Relaxed structures: amorphous Si61Al39 oxynitride with 30% N

A learned potential made each cell by melting and quenching, and DFT then relaxed it at 0 K.

A cell of the glass, with its volume free (Al15N19O44Si25), relaxed in r2SCAN+rVV10:
103
Lattice="10.7269 0 0 0 10.7269 0 0 0 10.7269" pbc="T T T"
Si 5.391 4.429 0.116
Si 0.152 6.385 0.094
Si 2.868 2.825 0.196
N 0.127 8.089 0.257
O 2.206 1.303 0.353
Si 8.663 0.495 0.456
O 9.502 5.675 0.521
O 7.174 10.562 0.514
O 6.999 4.301 0.582
Al 7.927 6.38 0.636
O 8.296 8.183 0.563
O 8.752 2.123 0.746
N 4.418 3.147 0.794
O 2.377 9.525 0.922
Al 5.455 10.261 0.903
O 4.791 5.655 1.103
O 5.732 8.531 1.078
O 1.92 3.603 1.297
Al 2.868 5.249 1.299
O 1.232 6.121 1.411
Si 9.657 8.687 1.398
Si 7.715 3.107 1.492
N 9.735 10.398 1.484
Si 2.59 0.211 1.667
N 4.264 0.567 1.79
O 6.538 2.079 1.862
Al 5.396 7.103 1.944
Si 4.933 2.129 2.085
O 7.042 6.372 2.25
N 8.308 3.997 2.833
N 9.705 7.741 2.849
N 1.597 0.41 3.002
Al 10.377 0.581 2.998
O 10.551 2.422 2.992
Al 0.302 6.467 2.955
O 4.037 7.317 2.982
Al 1.5 3.492 3.124
O 2.884 4.943 3.096
O 0.156 4.74 3.511
Si 7.509 5.384 3.503
N 4.667 2.556 3.669
Si 9.687 3.58 3.756
O 6.106 0.082 3.925
Si 3.138 6.367 3.87
O 9.084 0.371 4.136
O 1.615 6.913 4.126
Si 5.04 1.102 4.504
O 1.987 2.587 4.524
Si 8.979 7.867 4.535
Si 2.099 0.964 4.563
N 6.242 5.039 4.596
N 8.516 6.136 4.706
Al 7.636 10.369 4.694
O 3.624 0.511 5.038
N 7.545 8.602 5.032
Al 5.23 3.598 5.068
O 9.395 3.278 5.309
O 3.774 6.177 5.314
N 10.365 8.369 5.401
O 1.023 0.266 5.563
O 6 2.014 5.661
Si 7.245 5.722 5.828
Al 0.997 7.253 5.825
Si 0.484 9.595 6.241
O 7.056 10.594 6.483
O 0.66 5.78 6.641
N 4.312 3.881 6.685
Si 3.828 5.427 6.714
N 1.852 8.618 6.7
Al 6.574 8.788 6.741
Si 8.844 3.434 6.835
O 7.616 4.507 6.844
O 6.615 6.806 6.892
Si 6.697 1.333 7.047
O 8.108 2.081 7.339
N 4.733 9.109 7.388
O 10.176 10.09 7.415
Si 3.183 8.349 7.727
O 9.96 3.98 7.849
N 3.354 6.507 7.82
Si 10.49 5.528 7.967
O 9.183 6.456 8.134
N 5.435 1.331 8.157
Al 4.539 2.981 8.316
Al 7.572 6.921 8.427
Si 4.7 10.49 8.441
O 0.449 1.613 8.512
O 7.322 8.67 8.48
O 3.125 0.062 8.564
Si 10.353 0.25 8.722
Al 1.947 1.094 9.219
Si 2.43 6.36 9.239
O 2.939 2.713 9.27
O 5.348 4.217 9.267
N 0.769 5.854 9.326
N 2.522 8.074 9.416
O 9.021 0.306 9.602
O 0.855 10.282 9.658
O 5.276 9.916 9.875
O 6.84 6.677 10.01
Al 6.845 8.765 10.237
O 3.029 5.286 10.286
Si 1.476 8.956 10.411

A cell of the glass, with its volume free (Al16N18O43Si23), relaxed in r2SCAN+rVV10:
100
Lattice="10.5642 0 0 0 10.5642 0 0 0 10.5642" pbc="T T T"
O 2.145 6.629 0.021
Si 3.114 0.161 0.08
O 8.29 2.218 0.07
O 10.555 4.764 0.116
Si 8.242 0.548 0.195
O 1.585 0.943 0.381
O 8.653 9.342 0.629
O 5.426 5.529 0.699
Al 5.725 9.65 0.811
O 7.918 4.583 0.906
N 10.009 7.095 0.929
Si 6.917 5.971 0.989
O 5.315 2.298 1.251
N 4.109 10.507 1.517
N 3.799 7.736 1.55
Al 9.7 4.648 1.724
Si 2.611 6.566 1.696
O 8.503 0.684 1.864
Al 1.302 1.884 2.004
O 10.417 2.981 1.965
O 2.845 5.029 2.148
Si 4.437 1.45 2.358
N 2.985 2.319 2.542
O 7.11 6.523 2.502
N 6.431 9.116 2.5
Al 8.323 9.572 2.524
Si 10.369 7.136 2.585
O 1.44 7.104 2.678
Al 3.508 9.1 2.695
Al 9.296 1.889 2.869
O 1.952 9.727 2.973
O 0.213 0.87 3.077
Si 3.328 3.89 3.194
N 9.75 5.692 3.236
Si 6.156 7.586 3.274
N 9.857 8.692 3.254
Si 0.541 9.885 3.64
N 5.464 1.335 3.771
Al 6.401 3.011 3.803
N 4.936 4.12 3.77
O 4.858 6.78 3.822
N 8.205 2.796 3.913
O 4.313 9.341 4.281
Al 6.256 10.1 4.282
O 8.081 10.21 4.289
O 2.364 3.892 4.519
Si 5.168 5.469 4.805
O 6.747 8.128 4.798
Al 9.689 5.546 5.074
Al 9.22 9.088 5.176
N 0.338 9.897 5.317
N 6.694 5.527 5.458
Si 5.296 1.584 5.592
Si 8.275 2.855 5.639
O 0.707 5.789 5.729
O 1.48 1.761 5.802
O 6.54 2.678 5.759
Si 2.507 3.015 5.867
Si 7.256 6.965 5.904
N 8.985 7.239 5.93
Si 4.237 9.551 5.937
O 9.093 4.181 6.016
N 5.578 0.011 6.078
O 3.976 2.359 6.087
O 4.098 5.612 6.058
Si 1.355 0.222 6.306
O 2.823 10.141 6.452
O 8.794 1.664 6.61
O 4.448 8.141 6.714
O 8.814 9.462 7.046
O 2.143 3.986 7.107
Si 1.405 5.432 7.077
Si 3.907 6.701 7.248
O 2.311 6.7 7.55
Al 9.333 0.444 7.646
O 7.186 7.537 7.588
Si 8.91 7.885 7.566
O 0.618 0.308 7.805
O 0.422 5.321 8.426
N 4.611 6.479 8.791
O 0.386 2.671 9.04
O 8.66 4.138 8.967
N 9.74 7.68 8.996
Al 6.137 7.497 9.104
Si 10.258 4.065 9.229
O 9.4 0.419 9.475
Al 0.557 1.036 9.455
N 6.034 3.458 9.505
O 4.005 1.187 9.748
Al 4.797 4.92 9.752
O 2.652 9.377 9.924
Al 0.436 6.493 10.016
O 5.201 8.708 9.973
Si 7.601 3.533 10.062
O 3.603 3.706 10.122
Al 3.59 7.863 10.241
Si 4.761 2.57 10.264
N 7.393 7.07 10.363
O 6.711 0.202 10.464
Si 8.897 7.856 10.505

A cell of the glass, with its volume free (Al15N17O43Si23), relaxed in r2SCAN+rVV10:
98
Lattice="10.4854 0 0 0 10.4854 0 0 0 10.4854" pbc="T T T"
Si 2.919 3.225 0.071
O 5.702 4.064 0.05
Al 9.124 5.46 0.061
Al 1.995 6.894 0.248
O 3.618 7.718 0.229
Al 10.009 7.996 0.206
O 4.335 10.323 0.202
O 1.883 0.133 0.271
Si 10.306 3.015 0.252
Si 5.911 10.127 0.254
O 9.589 1.558 0.38
O 1.399 2.938 0.476
N 8.759 9.438 0.62
O 6.566 0.947 0.904
O 8.686 6.949 0.874
O 1.042 8.307 1.047
O 5.98 8.738 1.229
N 9.639 4.201 1.254
Si 9.302 0.352 1.393
Al 7.627 8.205 1.492
N 3.636 3.5 1.627
Si 5.227 4.253 1.582
Al 4.714 7.48 1.617
Si 1.548 9.791 1.616
O 5.192 5.846 1.808
O 2.106 6.062 1.782
O 0.193 10.472 2.247
Al 6.614 1.608 2.524
O 8.403 0.796 2.711
N 6.244 3.451 2.698
O 2.691 9.682 2.743
Si 9.529 4.648 2.882
Si 2.917 3.337 3.215
O 7.498 7.896 3.179
O 1.59 2.332 3.283
O 8.063 5.28 3.323
Si 1.604 6.152 3.341
N 10.369 6.039 3.448
O 4.571 7.994 3.376
O 5.843 0.509 3.626
O 9.697 3.293 3.777
Si 6.67 4.576 3.936
Al 8.883 7.077 3.969
Si 3.21 8.677 3.98
N 2.401 4.773 4.09
Al 9.11 0.038 4.188
O 3.948 2.588 4.232
N 1.939 7.589 4.235
Si 0.463 2.526 4.438
O 5.783 5.819 4.419
O 9.681 8.829 4.368
Al 6.262 7.531 4.524
O 10.312 1.128 5.049
Si 6.218 0.154 5.157
O 7.079 3.678 5.224
Al 0.652 8.3 5.319
N 7.843 0.783 5.402
O 7.909 6.914 5.447
O 6.172 9.061 5.435
O 3.505 9.433 5.4
Si 4.079 2.249 5.823
O 0.966 3.288 5.769
Si 2.167 4.426 5.793
Si 7.133 2.337 6.085
N 5.598 1.533 6.165
O 2.912 1.236 6.295
N 1.138 9.698 6.503
Al 9.244 1.157 6.581
N 3.529 3.696 6.57
Si 2.735 10.174 6.684
O 1.824 5.581 6.831
N 10.325 7.586 6.896
Al 8.696 6.742 6.953
N 8.376 2.608 7.261
O 9.596 5.224 7.385
Si 0.042 9.116 7.605
O 9.252 10.26 7.654
Si 4.024 4.381 8.013
N 5.551 4.854 7.989
Al 0.738 6.296 7.997
O 4.949 7.775 7.976
Si 8.927 3.924 8.201
O 7.874 7.776 8.161
N 3.134 9.903 8.343
Si 6.324 7.933 8.77
O 2.102 7.134 8.897
Al 3.53 8.152 8.894
O 10.179 3.403 9.147
Al 8.417 9.514 9.135
O 10.265 8.906 9.198
N 7.985 4.766 9.318
N 6.601 9.55 9.308
O 3.088 4.422 9.394
Si 6.342 5.087 9.427
O 3.386 1.972 9.604
Si 3.156 0.371 9.738
O 0.114 6.333 9.89
O 6.277 6.708 9.897

A cell of the glass, with its volume free (Al16N18O43Si23), relaxed in r2SCAN+rVV10:
100
Lattice="10.7538 0 0 0 10.7538 0 0 0 10.7538" pbc="T T T"
O 0.326 0.553 0.12
N 8.858 4.201 0.076
O 6.921 10.725 0.061
Si 10.149 8.042 0.489
O 4.573 9.495 0.587
Si 7.325 4.441 0.717
O 1.301 2.896 0.757
N 7.132 6.259 0.793
O 0.795 8.81 0.842
O 4.898 1.402 0.91
N 3.694 4.186 0.931
Si 2.001 4.378 0.992
N 8.776 8.981 0.952
O 8.739 1.369 1.087
Si 8.151 10.525 1.119
O 2.462 0.134 1.242
Si 4.064 0.041 1.339
Si 0.953 10.356 1.281
O 9.931 6.855 1.648
Al 4.938 3.031 1.723
Al 8.199 7.212 2.031
N 7.157 3.593 2.234
O 1.287 4.966 2.317
O 7.629 0.085 2.745
Al 8.192 2.085 2.743
N 0.163 10.521 2.798
Al 10.638 5.754 2.88
O 4.234 10.732 2.928
O 9.897 2.407 3.243
N 4.522 2.643 3.485
N 8.591 5.719 3.503
Si 0.301 1.247 3.638
O 1.773 1.811 3.737
Si 7.348 4.506 3.678
N 8.489 8.344 3.671
Al 10.309 9.014 3.674
O 3.084 8.059 3.859
Al 3.422 1.234 4.014
Si 7.415 9.657 4.028
O 5.815 5.019 4.095
N 0.107 7.23 4.064
O 5.93 9.152 4.127
Al 4.192 9.377 4.085
Si 4.589 3.957 4.482
Si 9.162 6.963 4.616
N 7.81 3.176 4.718
O 0.217 4.354 4.832
Al 1.751 7.62 4.817
O 3.084 4.487 4.858
Al 9.696 3.06 5.119
O 10.344 1.212 5.19
O 8.101 10.506 5.222
N 3.352 10.62 5.214
O 10.5 9.436 5.388
Si 1.635 4.546 5.621
Si 9.586 10.628 5.924
O 5.089 3.513 6.039
O 1.823 6.2 6.035
Si 6.8 3.23 6.192
O 9.061 6.66 6.158
O 2.316 8.458 6.423
O 6.561 7.343 6.635
Si 3.307 9.842 6.636
O 9.688 2.986 6.945
O 7.265 4.544 6.94
O 7.062 1.872 6.955
N 1.718 3.624 7.021
O 4.806 9.266 6.976
Al 7.706 6.177 7.128
O 3.843 1.661 7.313
Al 3.573 3.333 7.315
Si 2.606 7.053 7.253
O 9.385 0.211 7.45
O 4.167 6.807 7.402
Si 5.426 7.904 7.579
Al 8.583 1.706 7.8
Si 0.207 3.546 7.942
O 2.803 10.257 8.139
N 10.54 5.09 8.446
Si 3.58 0.839 8.63
O 1.864 7.039 8.623
O 3.965 3.923 8.849
O 7.657 6.162 8.937
N 10.73 2.411 9.209
N 6.007 8.187 9.189
O 5.097 0.525 9.25
O 7.917 1.878 9.412
Si 0.746 6.15 9.377
O 2.629 1.547 9.709
Al 9.181 5.552 9.651
O 5.071 5.919 9.92
N 10.204 7.111 9.886
Si 6.457 6.733 10.002
Al 5.66 9.713 10.03
Al 6.258 1.666 10.205
Si 4.583 4.41 10.238
Si 1.148 1.852 10.276
Al 9.253 2.492 10.416
O 1.603 5.355 10.502
N 6.019 3.509 10.699
